Relaxed structures from a DFT study of one Ta atom on free-standing monolayer 1T-SnS2 with one S vacancy in the upper face

They can include metastable forms and reference structures, such as a clean host or a free molecule. Learned potentials proposed many of the starting structures, and made any amorphous part.

A slab (S31Sn16Ta, net moment 3 μB), relaxed in r2SCAN+rVV10:
48
Lattice="14.6204 0 0 -7.3102 12.6617 0 0 0 17" pbc="T T F"
S -0.153 2.341 6.719
S -5.363 11.365 6.719
S 3.777 2.185 6.99
S 7.348 2.101 7.25
S -1.911 5.319 7.15
S 1.814 5.294 7.224
S 9.085 5.251 7.229
S -3.663 8.355 7.15
S 0.008 8.45 7.237
S -1.822 11.593 7.224
S 5.489 5.32 7.25
S 3.655 8.444 7.328
S 1.826 11.612 7.328
S 5.424 11.578 7.278
S 11.037 2.049 7.368
S 7.288 8.54 7.367
Sn 1.693 0.982 7.495
Sn -0.117 4.234 8.531
Sn -3.706 10.45 8.531
Sn 5.499 1.044 8.607
Sn 3.65 4.247 8.608
Sn 7.287 4.212 8.705
Sn 10.931 4.211 8.698
Sn -1.842 7.382 8.668
Sn 1.808 7.404 8.748
Sn 9.109 7.369 8.698
Sn 0.002 10.532 8.748
Sn 9.168 1.038 8.799
Sn 12.943 1.013 8.832
Sn 5.479 7.428 8.799
Sn 3.681 10.571 8.798
Sn 7.344 10.709 8.83
Ta 1.141 0.662 10.141
S 1.611 2.911 10.061
S 5.349 3.092 10.106
S -0.032 6.297 10.114
S 10.926 6.313 10.128
S -1.876 9.493 10.114
S -3.985 12.608 10.061
S 7.225 0.008 10.192
S 9.079 3.172 10.2
S -1.837 3.343 10.172
S 3.615 6.26 10.192
S 7.282 6.284 10.2
S -5.338 9.407 10.172
S 1.816 9.494 10.23
S 10.969 -0.001 10.281
S 5.48 9.508 10.281

A slab (S31Sn16Ta, net moment 5 μB), relaxed in r2SCAN+rVV10:
48
Lattice="14.6204 0 0 -7.3102 12.6617 0 0 0 17" pbc="T T F"
S 10.806 2.214 6.533
S -0.078 2.146 6.616
S 5.423 11.672 6.617
S 7.154 2.148 6.767
S -1.828 5.299 6.822
S 1.852 5.322 6.831
S 9.036 5.41 6.767
S 3.638 8.414 6.832
S 1.818 11.613 6.824
S 5.444 5.31 6.852
S -3.658 8.45 6.923
S -0.001 8.453 6.86
S -5.37 11.552 6.879
S -1.827 11.622 6.923
S 3.571 2.089 6.951
S 7.296 8.544 6.953
Ta 12.639 1.156 7.495
Sn 8.985 1.095 8.094
Sn 10.864 4.351 8.093
Sn 0.065 4.221 8.273
Sn 7.259 4.262 8.262
Sn -1.822 7.406 8.347
Sn 1.821 7.401 8.321
Sn 3.698 10.512 8.275
Sn -0.005 10.554 8.348
Sn 1.766 1.001 8.42
Sn 5.424 1.058 8.38
Sn 3.633 4.232 8.354
Sn 5.471 7.416 8.355
Sn 9.115 7.453 8.381
Sn -3.65 10.56 8.411
Sn 7.336 10.65 8.425
S 11.399 0.122 9.44
S 12.914 2.748 9.438
S 9.234 3.121 9.602
S 7.393 0.068 9.768
S 5.516 3.187 9.795
S 10.958 6.242 9.768
S -0.014 6.324 9.77
S 3.657 6.34 9.79
S 7.319 6.308 9.795
S -1.809 9.497 9.841
S 1.836 9.529 9.771
S 1.819 3.314 9.876
S 5.359 9.444 9.879
S -5.427 9.472 9.908
S -3.598 12.643 9.907
Sn 13.882 0.44 10.467

A slab (S31Sn16Ta, net moment 3 μB), relaxed in r2SCAN+rVV10:
48
Lattice="14.6204 0 0 -7.3102 12.6617 0 0 0 17" pbc="T T F"
Ta -0.005 0.012 5.996
S -0.003 2.005 6.947
S -5.582 11.671 6.922
S 5.578 11.673 6.94
S 3.699 2.138 7.909
S 10.927 2.138 7.91
S 5.456 5.296 7.949
S 7.312 8.397 7.908
S 7.312 2.083 7.951
S -1.791 5.289 7.992
S 1.793 5.288 7.992
S 9.167 5.296 7.95
S 0.001 8.447 8.02
S -3.63 8.473 7.993
S 3.632 8.474 7.993
S -1.837 11.578 7.994
S 1.84 11.577 7.993
Sn 1.78 1.029 9.257
Sn 12.847 1.029 9.258
Sn 7.313 10.614 9.255
Sn 5.476 1.069 9.411
Sn 9.149 1.069 9.41
Sn 3.659 4.214 9.408
Sn 7.312 4.226 9.42
Sn 10.964 4.213 9.41
Sn 5.496 7.394 9.408
Sn 9.128 7.394 9.41
Sn -1.841 7.383 9.453
Sn 1.843 7.383 9.453
Sn 0.001 10.574 9.454
Sn 0.001 4.373 9.637
Sn -3.527 10.484 9.643
Sn 3.529 10.483 9.639
S 3.643 0.021 10.865
S 7.312 0.021 10.885
S 10.981 0.018 10.862
S 1.832 3.149 10.858
S 5.465 3.161 10.886
S 9.158 3.16 10.887
S 12.791 3.151 10.86
S 3.671 6.327 10.883
S 10.953 6.327 10.884
S 7.311 6.358 10.885
S 5.504 9.509 10.859
S 9.117 9.506 10.863
S 0.002 6.424 11.002
S -1.748 9.456 11.004
S 1.752 9.456 11.003

A slab (S31Sn16Ta, net moment 3 μB), relaxed in r2SCAN+rVV10:
48
Lattice="14.6204 0 0 -7.3102 12.6617 0 0 0 17" pbc="T T F"
S 0.422 2.351 6.113
S 3.819 2.158 7.521
S 7.466 2.18 7.497
S 10.966 2.18 7.507
S -1.885 5.305 7.465
S 2.034 5.374 7.529
S -3.563 8.314 7.547
S -5.452 11.48 7.458
S 5.552 11.465 7.534
S 0.058 8.461 7.598
S 1.873 11.613 7.576
S -1.854 11.675 7.582
S 5.568 5.291 7.704
S 9.224 5.271 7.68
S 3.688 8.411 7.688
S 7.373 8.428 7.716
Sn 1.543 1.217 7.96
Sn 0.075 3.927 8.031
Sn 12.757 0.978 8.715
Sn 5.709 1.181 8.861
Sn -3.596 10.364 8.864
Sn 9.217 1.052 9.024
Sn 7.407 4.264 9.13
Sn -1.669 7.337 9.112
Sn 9.203 7.353 9.129
Sn 0.058 10.547 9.065
Sn 3.686 10.516 9.087
Sn 3.692 4.236 9.17
Sn 11.095 4.204 9.173
Sn 1.838 7.371 9.174
Sn 5.537 7.39 9.172
Sn 7.362 10.571 9.191
Ta 0.162 2.134 10.259
S 11.087 0.036 10.408
S 7.314 0.053 10.471
S 5.593 3.071 10.531
S 9.196 3.11 10.545
S 0.06 6.357 10.522
S -5.304 9.538 10.535
S -1.84 9.571 10.494
S 7.397 6.334 10.638
S -3.552 6.362 10.565
S 3.725 6.352 10.625
S 5.508 9.501 10.609
S 1.873 9.557 10.574
S -1.816 3.229 10.87
S 2.105 3.18 10.878
S -7.148 12.554 10.887

A slab (S31Sn16Ta, net moment 3 μB), relaxed in r2SCAN+rVV10:
48
Lattice="14.6204 0 0 -7.3102 12.6617 0 0 0 17" pbc="T T F"
S -0.098 2.213 6.429
S 8.916 5.449 6.793
S 10.885 2.176 6.892
S 3.776 2.271 6.919
S -1.886 5.379 6.893
S -5.523 11.489 6.92
S 7.298 2.185 6.969
S -3.687 8.482 6.97
S -1.886 11.685 7.041
S 5.377 5.388 7.075
S -0.004 8.499 7.051
S 7.2 8.546 7.075
S 1.814 11.649 7.051
S 1.762 5.278 7.233
S 3.59 8.524 7.172
S 5.487 11.73 7.234
Sn 1.674 1.189 7.566
Sn 10.743 4.394 8.033
Sn 5.528 1.153 8.446
Sn 7.249 4.305 8.427
Sn 9.074 7.466 8.427
Sn -3.678 10.531 8.447
Sn 9.133 1.117 8.457
Sn 12.771 1.322 8.547
Sn -0.201 4.172 8.546
Sn -1.843 7.426 8.457
Sn -0.023 10.609 8.519
Sn 3.653 4.327 8.625
Sn 1.752 7.437 8.639
Sn 5.415 7.471 8.586
Sn 7.256 10.569 8.625
Sn 3.612 10.659 8.639
S 9.201 3.306 9.79
S 10.914 6.273 9.789
S 7.285 0.119 9.939
S 7.31 6.377 9.933
S -1.903 9.526 9.94
S 10.793 0.1 10.041
S 5.54 3.219 9.976
S -0.133 6.497 10.041
S -5.462 9.489 9.977
S 1.769 9.575 10.046
S 3.645 6.415 10.102
S 5.445 9.531 10.102
S -3.469 12.6 10.197
Ta 1.86 1.081 10.301
S 1.954 3.312 10.571
S 7.283 12.55 10.566

A slab (S31Sn16Ta, net moment 3 μB), relaxed in r2SCAN+rVV10:
48
Lattice="14.6204 0 0 -7.3102 12.6617 0 0 0 17" pbc="T T F"
S -0.001 2.047 6.431
S 7.308 8.234 6.793
S -1.99 5.371 6.92
S 1.985 5.371 6.92
S -5.463 11.576 6.891
S 5.459 11.576 6.893
S -0.002 8.421 7.042
S -3.677 8.465 6.969
S 3.672 8.464 6.97
S 5.485 5.2 7.075
S 9.132 5.199 7.075
S -1.821 11.645 7.05
S 1.816 11.644 7.05
S 3.583 2.124 7.233
S 7.308 2.085 7.172
S 11.034 2.123 7.234
Sn -0.002 4.093 7.569
Sn 7.308 10.344 8.034
Sn -1.898 7.447 8.447
Sn 1.894 7.447 8.447
Sn 5.483 7.362 8.428
Sn 9.133 7.363 8.427
Sn 1.642 0.976 8.546
Sn 12.971 0.975 8.55
Sn -3.67 10.589 8.456
Sn -0.003 10.574 8.519
Sn 3.665 10.588 8.457
Sn 5.447 1.035 8.639
Sn 9.168 1.035 8.639
Sn 3.704 4.237 8.625
Sn 7.308 4.191 8.586
Sn 10.912 4.237 8.625
S 5.594 9.552 9.79
S 9.021 9.553 9.789
S 7.308 6.379 9.933
S -1.881 9.487 9.94
S 1.876 9.487 9.94
S -3.693 6.425 9.977
S 3.689 6.424 9.977
S -3.617 12.534 10.041
S 3.613 12.534 10.042
S -0.002 12.643 10.046
S 5.508 3.187 10.101
S 9.107 3.187 10.101
S -0.002 6.594 10.199
Ta -0.003 4.308 10.305
S 1.975 3.271 10.568
S 12.639 3.272 10.569

A slab (S31Sn16Ta, net moment 3 μB), relaxed in r2SCAN+rVV10:
48
Lattice="14.6204 0 0 -7.3102 12.6617 0 0 0 17" pbc="T T F"
S -2.017 5.409 6.77
S 2.013 5.41 6.77
S -0.002 8.505 6.84
S -5.379 11.544 6.841
S 5.374 11.544 6.84
S -0.003 2.184 6.891
S 7.308 8.378 6.908
S -3.688 8.455 6.88
S 3.684 8.455 6.879
S -1.828 11.645 6.947
S 1.823 11.644 6.946
S 7.308 2.105 7.012
S 5.474 5.218 6.995
S 9.142 5.218 6.995
S 3.605 2.055 7.111
S 11.011 2.055 7.11
Sn -0.002 4.77 7.926
Sn -1.861 7.492 8.323
Sn 1.857 7.492 8.323
Sn 7.308 10.468 8.309
Sn 5.476 7.361 8.407
Sn 9.14 7.361 8.407
Sn -3.625 10.497 8.389
Sn 3.62 10.497 8.388
Sn -0.002 10.571 8.362
Sn 1.985 0.708 8.518
Sn 12.631 0.708 8.517
Sn 5.51 1.043 8.492
Sn 9.105 1.043 8.492
Sn 3.646 4.203 8.505
Sn 7.308 4.209 8.484
Sn 10.97 4.203 8.505
Ta -0.002 2.481 9.207
S -0.002 6.516 9.75
S -1.822 9.494 9.846
S 1.817 9.495 9.846
S 7.308 6.345 9.891
S -3.638 6.368 9.852
S 3.634 6.369 9.852
S -5.448 9.462 9.865
S 5.443 9.462 9.865
S -0.002 12.642 9.929
S 5.487 3.159 9.957
S 9.129 3.16 9.957
S -3.517 12.514 10.001
S 3.512 12.514 10
S -1.901 3.368 10.229
S 1.896 3.368 10.23

A slab (S31Sn16Ta, net moment 3 μB), relaxed in r2SCAN+rVV10:
48
Lattice="14.6204 0 0 -7.3102 12.6617 0 0 0 17" pbc="T T F"
S -0.026 2.168 6.513
S 10.914 2.159 6.546
S 5.493 11.653 6.549
S 9.026 5.331 6.635
S 7.292 8.309 6.568
S -5.42 11.605 6.633
S 7.164 2.115 6.681
S 5.406 5.24 6.698
S 1.841 5.346 6.699
S -1.817 5.369 6.655
S 3.619 8.433 6.709
S -3.678 8.459 6.715
S 0.009 8.497 6.748
S 3.514 2.044 6.807
S -1.839 11.633 6.766
S 1.861 11.654 6.757
Ta 12.729 1.134 7.508
Sn 7.338 10.405 7.872
Sn 8.99 1.127 8.094
Sn 7.235 4.226 8.149
Sn 0.012 4.293 8.089
Sn 10.864 4.332 8.065
Sn 5.44 7.346 8.145
Sn 9.113 7.386 8.14
Sn 5.375 1.056 8.24
Sn 3.589 4.197 8.211
Sn -1.841 7.421 8.18
Sn 1.808 7.416 8.212
Sn 3.691 10.521 8.191
Sn -3.667 10.562 8.193
Sn -0.006 10.577 8.243
Sn 1.64 0.991 8.26
S 12.847 2.9 9.334
S 11.466 0.115 9.419
S 9.078 3.155 9.601
S -0.028 6.349 9.642
S 7.286 6.331 9.606
S 10.904 6.367 9.636
S 5.566 9.496 9.585
S 9.053 9.523 9.576
S 7.311 0.054 9.679
S 1.714 3.216 9.7
S 5.441 3.174 9.669
S 3.636 6.347 9.661
S -1.861 9.5 9.68
S 1.861 9.524 9.687
S -3.713 12.625 9.712
Sn 13.849 0.784 10.487

A slab (S31Sn16Ta, net moment 3 μB), relaxed in r2SCAN+rVV10:
48
Lattice="14.6204 0 0 -7.3102 12.6617 0 0 0 17" pbc="T T F"
S -5.211 11.598 6.72
S 5.206 11.599 6.722
S 7.308 8.273 6.988
S 7.308 2.142 7.231
S 5.449 5.224 7.249
S 9.167 5.223 7.249
S -3.639 8.42 7.226
S -0.002 8.405 7.24
S 3.634 8.42 7.226
S -1.754 11.631 7.153
S 1.75 11.631 7.154
S -0.003 2.15 7.276
S 1.826 5.25 7.328
S -1.831 5.25 7.328
S 3.561 2.054 7.367
S 11.055 2.054 7.367
Sn 7.308 10.679 7.496
Sn -3.591 10.621 8.534
Sn 3.587 10.621 8.536
Sn 5.459 7.352 8.607
Sn 9.156 7.352 8.607
Sn 5.485 1.064 8.7
Sn 9.131 1.064 8.7
Sn 7.308 4.22 8.704
Sn -1.809 7.369 8.75
Sn 1.804 7.369 8.75
Sn -0.002 10.541 8.673
Sn 1.71 0.92 8.827
Sn 12.906 0.92 8.828
Sn -0.003 4.162 8.797
Sn 3.617 4.177 8.798
Sn 10.998 4.177 8.798
S 7.308 0.018 10.132
S 7.308 6.457 10.105
S -1.848 9.515 10.117
S 1.843 9.515 10.117
S -5.6 9.784 10.061
S 5.596 9.785 10.063
Ta 7.308 11.319 10.141
S 5.51 3.188 10.2
S 9.105 3.188 10.2
S -0.002 6.317 10.231
S 3.699 6.375 10.191
S 10.917 6.375 10.191
S -3.505 12.555 10.173
S 3.5 12.556 10.174
S 1.818 3.136 10.279
S 12.798 3.136 10.279

A slab (S31Sn16Ta, net moment 3 μB), relaxed in r2SCAN+rVV10:
48
Lattice="14.6204 0 0 -7.3102 12.6617 0 0 0 17" pbc="T T F"
Sn 7.308 10.186 6.067
S 7.308 8.001 7.409
S -5.608 11.485 7.508
S 5.602 11.487 7.507
S 5.417 5.183 7.831
S 9.198 5.184 7.832
S -3.627 8.432 7.765
S -0.003 8.439 7.841
S 3.621 8.431 7.765
S -1.798 11.632 7.814
S 1.792 11.632 7.813
S 7.308 2.101 7.877
S -0.003 2.243 7.922
S -1.845 5.273 7.919
S 1.839 5.273 7.919
S 3.537 2.027 8.004
S 11.078 2.027 8.004
Sn 5.479 7.421 9.116
Sn 9.136 7.422 9.117
Ta 7.307 11.36 9.194
Sn 7.308 4.232 9.287
Sn -1.831 7.386 9.318
Sn 1.825 7.386 9.318
Sn -3.609 10.579 9.259
Sn -0.003 10.557 9.288
Sn 3.603 10.58 9.258
Sn 5.475 1.059 9.366
Sn 9.14 1.059 9.366
Sn -0.003 4.233 9.383
Sn 3.648 4.215 9.394
Sn 10.967 4.215 9.394
Sn 1.748 1.071 9.566
Sn 12.867 1.072 9.566
S 5.756 9.822 10.366
S 8.859 9.822 10.367
S 7.307 6.496 10.62
S 3.737 6.438 10.749
S 10.879 6.438 10.749
S -1.839 9.492 10.748
S 1.833 9.492 10.748
S 5.512 3.208 10.816
S 9.103 3.208 10.817
S -0.003 6.354 10.812
S -0.003 12.655 10.782
S -1.831 3.21 10.933
S 1.826 3.209 10.933
S -3.538 12.603 10.851
S 3.532 12.603 10.851

A slab (S31Sn16Ta, net moment 3 μB), relaxed in r2SCAN+rVV10:
48
Lattice="14.6204 0 0 -7.3102 12.6617 0 0 0 17" pbc="T T F"
Sn 7.978 10.037 5.915
S 5.999 11.75 6.191
S 7.425 8.003 7.353
S -0.064 2.096 7.652
S -5.503 11.505 7.679
S 3.523 8.6 7.83
S 5.39 5.146 7.854
S -1.863 5.217 7.914
S 1.803 5.202 7.889
S 9.138 5.204 7.902
S -3.576 8.469 7.878
S 0.015 8.471 7.949
S 7.208 2.085 8.02
S 1.828 11.685 8.004
S 10.897 2.08 8.103
S -1.894 11.585 8.073
Ta 6.994 12.398 8.11
S 3.448 1.958 8.207
Sn 5.508 7.422 9.036
Sn 9.113 7.471 9.236
Sn -0.034 4.147 9.317
Sn 1.831 7.343 9.345
Sn 3.607 4.21 9.438
Sn 7.253 4.266 9.39
Sn 10.885 4.272 9.431
Sn -1.819 7.335 9.379
Sn 3.558 10.605 9.432
Sn 5.405 1.048 9.543
Sn 9.013 1.122 9.541
Sn -0.014 10.532 9.471
Sn -3.633 10.425 9.577
S 6.022 10.621 9.552
Sn 12.531 1.125 9.785
Sn 1.754 0.995 9.924
S 7.288 6.435 10.706
S 9.077 9.466 10.698
S 0.006 6.271 10.799
S 3.662 6.374 10.762
S 10.911 6.367 10.806
S 5.442 3.218 10.924
S 9.035 3.25 10.937
S -1.752 9.412 10.94
S 1.903 9.466 10.899
S -1.86 3.256 10.965
S 1.737 3.278 10.986
S -0.059 12.633 10.965
S -3.597 12.521 11.081
S 3.441 12.643 11.085

A slab (S31Sn16Ta, net moment 3 μB), relaxed in r2SCAN+rVV10:
48
Lattice="14.6204 0 0 -7.3102 12.6617 0 0 0 17" pbc="T T F"
Sn 7.347 10.063 5.973
S 5.526 11.587 6.99
S -5.491 11.592 7.054
S 0.003 2.263 7.28
S 7.308 8.023 7.544
Ta -0.002 0.103 7.844
S -1.91 5.289 7.89
S 1.905 5.29 7.893
S -3.567 8.488 7.881
S 3.559 8.495 7.889
S 7.305 2.093 8.034
S 5.445 5.249 7.954
S 9.167 5.246 7.952
S -0.003 8.469 7.958
S 3.644 2.062 8.101
S 10.96 2.061 8.091
S -1.868 11.626 8.065
S 1.868 11.624 8.071
Sn -0.003 4.223 9.288
Sn 5.489 7.526 9.283
Sn 9.126 7.519 9.284
Sn 7.306 4.304 9.437
Sn 10.933 4.264 9.45
Sn -1.829 7.346 9.372
Sn 1.821 7.346 9.374
Sn 5.507 1.102 9.538
Sn 9.102 1.102 9.538
Sn 3.681 4.267 9.455
Sn -0.006 10.536 9.478
Sn -3.553 10.441 9.563
Sn 3.534 10.439 9.585
Sn 1.942 1.073 9.704
Sn 12.663 1.067 9.687
S 5.607 9.696 10.512
S 9.018 9.675 10.529
S -0.005 6.277 10.813
S -3.692 6.406 10.832
S 3.688 6.414 10.834
S 7.306 6.497 10.78
S -1.839 3.207 10.927
S 1.833 3.219 10.937
S 5.501 3.234 10.955
S 9.113 3.234 10.953
S -1.768 9.418 10.955
S 1.75 9.415 10.966
S -3.59 12.601 11.022
S 3.582 12.609 11.027
S -0.005 12.651 10.973

A slab (S31Sn16Ta, net moment 3 μB), relaxed in r2SCAN+rVV10:
48
Lattice="14.6204 0 0 -7.3102 12.6617 0 0 0 17" pbc="T T F"
S -4.748 10.909 6.196
Sn 2.303 0.439 6.944
S 4.022 2.255 6.878
S -1.612 11.555 7.337
S -3.542 8.188 7.392
S 7.469 2.15 7.454
S 5.469 5.349 7.463
S 7.292 8.587 7.509
S -0.048 2.353 7.588
S 1.709 5.291 7.618
S 9.145 5.271 7.563
S 0.019 8.403 7.608
S 3.615 8.463 7.595
S 1.827 11.654 7.634
S 5.259 11.721 7.563
S -1.865 5.289 7.721
S 11.063 2.126 7.837
Sn -3.614 10.411 8.523
Sn 5.509 1.055 8.616
Sn 3.603 4.256 8.824
Sn 7.267 4.253 8.932
Sn 9.113 7.42 8.932
Sn 7.3 10.767 8.918
Sn 5.488 7.476 8.981
Sn 0.027 10.554 9.032
Sn 9.097 1.083 9.128
Sn -1.838 7.403 9.105
Sn 1.826 7.407 9.094
Sn 3.648 10.586 9.062
Ta 0.931 1.033 9.18
Sn 10.911 4.272 9.217
Sn -0.147 4.314 9.308
Sn 12.687 1.016 9.437
S 3.191 0.05 9.632
S 5.3 3.034 10.212
S -5.325 9.54 10.226
S 7.105 0.07 10.402
S 1.726 2.934 10.386
S 3.677 6.283 10.443
S 7.257 6.359 10.411
S -1.923 9.621 10.352
S 10.864 6.426 10.541
S 1.837 9.519 10.545
S 5.578 9.619 10.458
S 8.964 3.217 10.551
S -0.017 6.469 10.65
S 3.488 12.633 10.71
S 12.647 3.322 10.804

A slab (S31Sn16Ta, net moment 3 μB), relaxed in r2SCAN+rVV10:
48
Lattice="14.6204 0 0 -7.3102 12.6617 0 0 0 17" pbc="T T F"
S 5.531 11.635 6.326
S 0.048 2.119 7.006
S 3.842 2.221 6.976
S -5.452 11.647 7.005
S 3.703 8.308 7.143
S 1.735 11.719 7.144
S 10.898 2.069 7.237
S -1.862 5.269 7.156
S 1.824 5.304 7.191
S -3.679 8.418 7.155
S -0.033 8.424 7.157
S 7.239 8.408 7.237
S -1.807 11.594 7.191
S 7.387 2.119 7.255
S 5.527 5.34 7.255
S 9.149 5.284 7.258
Sn 3.823 10.65 7.879
Sn 2.037 1.178 8.219
Sn 12.855 0.913 8.269
Sn 7.215 10.68 8.267
Sn 5.533 1.05 8.618
Sn -0.034 4.237 8.617
Sn 3.674 4.27 8.617
Sn -1.839 7.382 8.63
Sn -3.66 10.517 8.615
Sn 7.331 4.235 8.714
Sn 10.995 4.211 8.714
Sn 1.784 7.435 8.7
Sn 9.143 7.42 8.714
Sn 0.018 10.492 8.699
Sn 9.141 1.051 8.822
Sn 5.479 7.394 8.821
S 3.522 0.06 9.948
S 1.811 3.023 9.948
S -1.767 3.105 10.016
S -5.506 9.582 10.015
S 5.439 3.143 10.095
S -3.639 6.343 10.138
S -0.026 6.297 10.106
S -1.872 9.494 10.105
S 1.798 9.482 10.059
Ta 5.17 11.428 10.143
S 9.141 3.198 10.202
S 3.598 6.278 10.156
S 7.338 6.321 10.202
S -0.077 12.642 10.157
S 10.668 0.058 10.673
S 5.381 9.213 10.674

A slab (S31Sn16Ta, net moment 3 μB), relaxed in r2SCAN+rVV10:
48
Lattice="14.6204 0 0 -7.3102 12.6617 0 0 0 17" pbc="T T F"
S -5.645 11.519 5.867
S 7.389 8.189 6.046
S 7.584 2.172 6.055
S 0.107 2.336 6.122
S 3.723 8.388 6.136
S 5.501 11.531 6.107
S -1.654 11.603 6.082
S 3.694 1.943 6.172
S 5.577 5.167 6.15
S 1.932 5.306 6.174
S 0.051 8.418 6.198
S 1.925 11.594 6.179
S 11.182 2.048 6.332
S 9.297 5.265 6.255
S -1.792 5.351 6.272
S -3.596 8.615 6.401
Sn 1.778 0.82 7.294
Sn 5.785 1.066 7.306
Sn 7.367 10.278 7.312
Sn 3.753 4.166 7.64
Sn 7.431 4.203 7.646
Sn 0.094 4.379 7.591
Sn 5.53 7.299 7.599
Sn 1.912 7.399 7.648
Sn 0.061 10.531 7.63
Sn 3.687 10.479 7.634
Sn 12.859 0.807 7.68
Sn 9.272 1 7.691
Sn 9.246 7.372 7.738
Sn 11.061 4.219 7.784
Sn -1.769 7.47 7.762
Sn -3.595 10.731 7.97
S 5.581 2.975 9.005
S 5.591 9.49 8.994
S 7.315 0.027 9.051
S 3.764 6.321 9.106
S 7.356 6.268 9.106
S 0.103 6.366 9.137
S 1.917 9.467 9.117
S 8.927 9.473 9.134
S 9.185 3.101 9.164
S -3.585 6.369 9.245
S 3.653 12.542 9.177
S -1.632 9.494 9.253
Ta 0.198 1.796 9.424
S 1.903 3.427 9.393
S -1.571 3.389 9.475
S 0.247 0.501 11.133

A slab (S31Sn16Ta, net moment 3 μB), relaxed in r2SCAN+rVV10:
48
Lattice="14.6204 0 0 -7.3102 12.6617 0 0 0 17" pbc="T T F"
S 0.123 2.212 5.931
S 8.964 5.397 6.021
S -5.396 11.548 6.041
S 11.007 2.188 6.126
S -1.884 5.349 6.058
S -3.667 8.461 6.134
S 0.012 8.483 6.126
S -1.804 11.653 6.137
S 1.831 11.658 6.13
S 5.436 11.699 6.134
S 7.306 2.161 6.186
S 5.391 5.31 6.238
S 3.637 8.488 6.204
S 7.256 8.496 6.178
S 3.654 2.172 6.28
S 1.789 5.291 6.305
Sn 10.759 4.382 7.327
Sn 1.845 0.895 7.44
Sn 12.82 1.111 7.486
Sn -0.167 4.337 7.538
Sn 9.133 1.072 7.635
Sn 7.244 4.257 7.64
Sn -1.822 7.478 7.599
Sn 9.11 7.467 7.613
Sn -3.613 10.574 7.615
Sn 0.006 10.601 7.592
Sn 7.305 10.557 7.629
Sn 5.486 1.059 7.685
Sn 5.436 7.445 7.684
Sn 1.794 7.457 7.686
Sn 3.635 10.624 7.654
Sn 3.627 4.26 7.794
S 9.219 3.258 9.009
S 10.963 6.277 8.989
S 7.326 0.049 9.102
S 10.906 0.046 9.078
S 7.321 6.374 9.082
S -0.077 6.478 9.099
S -5.409 9.488 9.113
S -1.828 9.531 9.072
S 5.428 9.547 9.144
S 1.81 9.569 9.1
S -3.589 12.6 9.096
Ta 0.155 2.163 9.241
S 5.534 3.188 9.168
S 3.645 6.419 9.176
S 2.08 3.331 9.641
S -0.77 1.505 11.069

A slab (S31Sn16Ta, net moment 3 μB), relaxed in r2SCAN+rVV10:
48
Lattice="14.6204 0 0 -7.3102 12.6617 0 0 0 17" pbc="T T F"
S -0.415 2.289 6.003
S -4.84 11.022 6.307
S 4.013 2.204 6.64
S -1.495 11.507 7.04
S 5.605 5.404 7.108
Sn 2.227 0.598 7.226
S -3.438 8.126 7.19
S 7.373 8.551 7.212
S 5.249 11.905 7.172
S 7.496 2.17 7.29
S 3.695 8.565 7.311
S 9.218 5.234 7.416
S 0.08 8.332 7.378
S 1.656 5.214 7.461
S 1.932 11.714 7.466
Ta -0.418 0.954 7.717
S -1.776 5.094 7.695
S 11.085 2.121 7.962
Sn 3.75 4.271 8.301
Sn -3.466 10.424 8.278
Sn 5.54 1.004 8.4
Sn 7.499 10.727 8.584
Sn 7.267 4.282 8.743
Sn 9.178 7.44 8.692
Sn 5.539 7.535 8.685
Sn 1.935 7.411 8.81
Sn 0.109 10.533 8.772
Sn -1.763 7.359 8.906
Sn 3.748 10.677 8.864
Sn 9.051 1.1 9.047
Sn 10.837 4.287 9.211
Sn -0.154 4.318 9.346
S 3.459 0.021 9.418
S 1.018 2.246 9.375
S 5.233 3.106 9.93
Sn 12.55 1.219 9.978
S -5.238 9.585 9.97
S 3.774 6.273 10.084
S -1.833 9.587 10.118
S 7.085 0.047 10.207
S 7.279 6.427 10.156
S 5.651 9.659 10.158
S 1.928 9.496 10.281
S -3.734 6.493 10.39
S 8.837 3.266 10.476
S 0.103 6.475 10.508
S 3.275 12.543 10.716
S 12.546 3.498 10.997

A slab (S31Sn16Ta, net moment 3 μB), relaxed in r2SCAN+rVV10:
48
Lattice="14.6204 0 0 -7.3102 12.6617 0 0 0 17" pbc="T T F"
S -0.295 2.134 6.01
S -5.37 11.536 7.352
S 3.662 2.186 7.53
S -1.95 5.042 7.523
S 1.993 5.374 7.543
S -3.639 8.348 7.524
S 7.279 8.435 7.543
S -1.769 11.595 7.524
S 7.333 2.092 7.622
S 10.898 2.14 7.569
S 5.497 5.329 7.625
S 9.06 5.298 7.589
S 0.035 8.408 7.578
S 3.693 8.622 7.729
S 1.959 11.574 7.775
Ta 13.364 2.102 7.949
S 5.646 12.407 8.401
Sn 1.721 1.159 8.796
Sn -3.639 10.543 8.92
Sn 7.464 10.535 8.867
Sn 5.434 1.057 9.009
Sn 0.315 4.164 9.028
Sn 10.874 4.198 9.041
Sn -1.822 7.268 8.96
Sn 9.152 7.367 9.044
Sn 7.291 4.234 9.072
Sn 3.731 4.263 9.114
Sn 1.851 7.377 9.06
Sn 5.496 7.442 9.109
Sn -0.053 10.519 9.078
Sn 9.126 1.057 9.169
Sn 3.503 10.509 9.462
S 3.499 0.012 10.349
S 12.749 2.872 10.442
S -0.017 6.204 10.436
S -1.893 9.428 10.44
S 5.526 3.153 10.532
S 10.978 6.284 10.501
S 7.329 6.387 10.545
S -5.433 9.494 10.457
S -0.122 12.647 10.527
S 9.108 3.191 10.569
S 2.039 3.262 10.63
S 3.7 6.41 10.565
S 5.526 9.62 10.581
S 1.66 9.356 10.667
Sn 13.053 0.411 10.99
S 3.24 12.524 10.981
